Relaxed surfaces of HfMnCo4 (F-43m)

Miller indices refer to the conventional cell with roughly a = 6.7 Å. A slab's termination, or an adsorbate's site, needn't be the most stable one. Unless it was free, the lattice is the bulk crystal's, which may come from another functional.

A (110) slab (16 Co, 4 Hf and 4 Mn atoms, net moment 39.4 μB), relaxed in r2SCAN with the first 12 atoms held:
24
Lattice="4.7755 0 0 0 6.7535 0 0 0 23.36" pbc="T T F"
Co 2.388 5.881 6.344
Co 0 2.534 6.358
Co 1.188 0.825 7.421
Co 3.588 0.825 7.421
Mn 0 5.089 7.44
Hf 2.388 3.374 7.525
Co 0 2.535 8.644
Co 2.388 5.911 8.638
Hf 0 0 9.835
Mn 2.388 1.688 9.835
Co 1.191 4.219 9.835
Co 3.585 4.219 9.835
Co 0 2.508 11.032
Co 2.388 5.948 11.014
Co 1.201 0.844 12.224
Co 3.574 0.844 12.224
Hf 2.388 3.421 12.188
Mn 0 5.063 12.198
Co 0 2.491 13.543
Co 2.388 5.978 13.511
Mn 2.388 1.748 14.482
Co 1.241 4.18 14.479
Co 3.535 4.18 14.479
Hf 0 6.704 14.483

A (110) slab (16 Co, 4 Hf and 4 Mn atoms, net moment 39.5 μB), relaxed in r2SCAN with the first 12 atoms held:
24
Lattice="4.7755 0 0 0 6.7535 0 0 0 23.36" pbc="T T F"
Mn 2.388 1.732 6.353
Co 1.239 4.173 6.369
Co 3.536 4.173 6.369
Hf 0 6.698 6.363
Co 0 2.475 7.305
Co 2.388 5.976 7.339
Co 1.197 0.842 8.638
Co 3.579 0.842 8.638
Hf 2.388 3.377 8.638
Mn 0 5.065 8.638
Co 0 2.535 9.835
Co 2.388 5.911 9.829
Mn 2.388 1.684 11.025
Co 1.187 4.218 11.006
Co 3.589 4.218 11.006
Hf 0 6.751 11.01
Co 0 2.561 12.238
Co 2.388 5.865 12.245
Hf 2.388 3.364 13.338
Co 1.19 0.814 13.425
Co 3.585 0.814 13.425
Mn 0 5.091 13.419
Co 0 2.512 14.506
Co 2.388 5.877 14.527

A (110) slab with F added as an adsorbate (32 Co, 1 F, 8 Hf and 8 Mn atoms, net moment 78.7 μB), relaxed in r2SCAN with the first 24 atoms held:
49
Lattice="4.7755 6.7535 0 -4.7755 6.7535 0 0 0 23.36" pbc="T T F"
Co -2.388 5.881 6.344
Co 2.388 5.881 6.344
Co 0 2.534 6.358
Co 0 9.287 6.358
Mn 0 5.089 7.44
Co -3.588 7.578 7.421
Co -1.188 7.578 7.421
Co 1.188 7.578 7.421
Co 3.588 7.578 7.421
Mn 0 11.843 7.44
Hf -2.388 10.127 7.525
Hf 2.388 10.127 7.525
Co 0 2.535 8.644
Co -2.388 5.911 8.638
Co 2.388 5.911 8.638
Co 0 9.288 8.644
Hf 0 0 9.835
Co -1.191 4.219 9.835
Co 1.191 4.219 9.835
Hf 0 6.754 9.835
Mn -2.388 8.442 9.835
Mn 2.388 8.442 9.835
Co -1.191 10.972 9.835
Co 1.191 10.972 9.835
Co -0.002 2.507 11.024
Co -2.395 5.949 11.013
Co 2.392 5.95 11.013
Co -0.001 9.254 11.027
Hf -2.395 3.413 12.181
Hf 2.39 3.414 12.182
Mn -0.002 5.064 12.182
Co -1.205 7.591 12.226
Co 1.199 7.591 12.228
Mn -0.002 11.833 12.242
Co -3.584 7.579 12.255
Co 3.577 7.58 12.256
Co -0.003 2.47 13.501
Co -2.388 5.974 13.514
Co 2.379 5.975 13.515
Co -0.005 9.226 13.541
Co -1.244 10.944 14.431
Co 1.237 10.944 14.431
Co -1.233 4.162 14.458
Co 1.224 4.162 14.458
Hf -0.008 6.683 14.492
Mn -2.392 8.497 14.478
Mn 2.377 8.498 14.479
Hf -0.008 13.437 14.743
F -0.015 0.319 16.611

A (110) slab with F added as an adsorbate (32 Co, 1 F, 8 Hf and 8 Mn atoms, net moment 78.7 μB), relaxed in r2SCAN with the first 24 atoms held:
49
Lattice="4.7755 6.7535 0 -4.7755 6.7535 0 0 0 23.36" pbc="T T F"
Co -2.388 5.881 6.344
Co 2.388 5.881 6.344
Co 0 2.534 6.358
Co 0 9.287 6.358
Mn 0 5.089 7.44
Co -3.588 7.578 7.421
Co -1.188 7.578 7.421
Co 1.188 7.578 7.421
Co 3.588 7.578 7.421
Mn 0 11.843 7.44
Hf -2.388 10.127 7.525
Hf 2.388 10.127 7.525
Co 0 2.535 8.644
Co -2.388 5.911 8.638
Co 2.388 5.911 8.638
Co 0 9.288 8.644
Hf 0 0 9.835
Co -1.191 4.219 9.835
Co 1.191 4.219 9.835
Hf 0 6.754 9.835
Mn -2.388 8.442 9.835
Mn 2.388 8.442 9.835
Co -1.191 10.972 9.835
Co 1.191 10.972 9.835
Co -0.005 2.505 11.015
Co -2.394 5.942 11.019
Co 2.386 5.958 10.998
Co 0 9.253 11.031
Hf -2.402 3.402 12.209
Hf 2.396 3.409 12.166
Mn -0.01 5.064 12.178
Co -3.592 7.577 12.243
Co -1.207 7.591 12.222
Co 1.204 7.612 12.244
Mn -0.003 11.825 12.219
Co 3.569 7.594 12.272
Co 0.002 2.51 13.467
Co -2.405 5.984 13.521
Co 2.354 5.952 13.461
Co 0.015 9.233 13.561
Co 1.229 4.171 14.449
Co -1.259 10.926 14.431
Co -1.226 4.205 14.455
Hf -0.009 6.699 14.478
Mn -2.416 8.479 14.453
Co 1.221 10.977 14.467
Hf 4.657 6.701 14.632
Mn 2.415 8.547 14.627
F 3.686 7.595 16.138

A (110) slab (32 Co, 8 Hf and 8 Mn atoms, net moment 78.5 μB), relaxed in r2SCAN with the first 24 atoms held:
48
Lattice="4.7755 6.7535 0 -4.7755 6.7535 0 0 0 23.36" pbc="T T F"
Co -2.388 5.881 6.344
Co 2.388 5.881 6.344
Co 0 2.534 6.358
Co 0 9.287 6.358
Mn 0 5.089 7.44
Co -3.588 7.578 7.421
Co -1.188 7.578 7.421
Co 1.188 7.578 7.421
Co 3.588 7.578 7.421
Mn 0 11.843 7.44
Hf -2.388 10.127 7.525
Hf 2.388 10.127 7.525
Co 0 2.535 8.644
Co -2.388 5.911 8.638
Co 2.388 5.911 8.638
Co 0 9.288 8.644
Hf 0 0 9.835
Co -1.191 4.219 9.835
Co 1.191 4.219 9.835
Hf 0 6.754 9.835
Mn -2.388 8.442 9.835
Mn 2.388 8.442 9.835
Co -1.191 10.972 9.835
Co 1.191 10.972 9.835
Co 0 2.514 11.026
Co -2.385 5.946 11.015
Co 2.385 5.946 11.015
Co 0 9.255 11.032
Hf -2.395 3.421 12.186
Hf 2.394 3.421 12.186
Mn 0 5.062 12.195
Co -3.577 7.604 12.216
Co -1.205 7.592 12.228
Co 1.203 7.592 12.228
Co 3.576 7.604 12.216
Mn -0.001 11.813 12.206
Co -0.001 2.494 13.524
Co -2.392 5.98 13.515
Co 2.39 5.981 13.515
Co -0.001 9.23 13.561
Co -1.227 10.973 14.442
Co 1.225 10.972 14.442
Co -1.238 4.145 14.506
Co 1.235 4.146 14.505
Hf -0.001 6.686 14.484
Mn -2.387 8.505 14.485
Mn 2.385 8.504 14.485
Hf -0.001 13.492 14.481
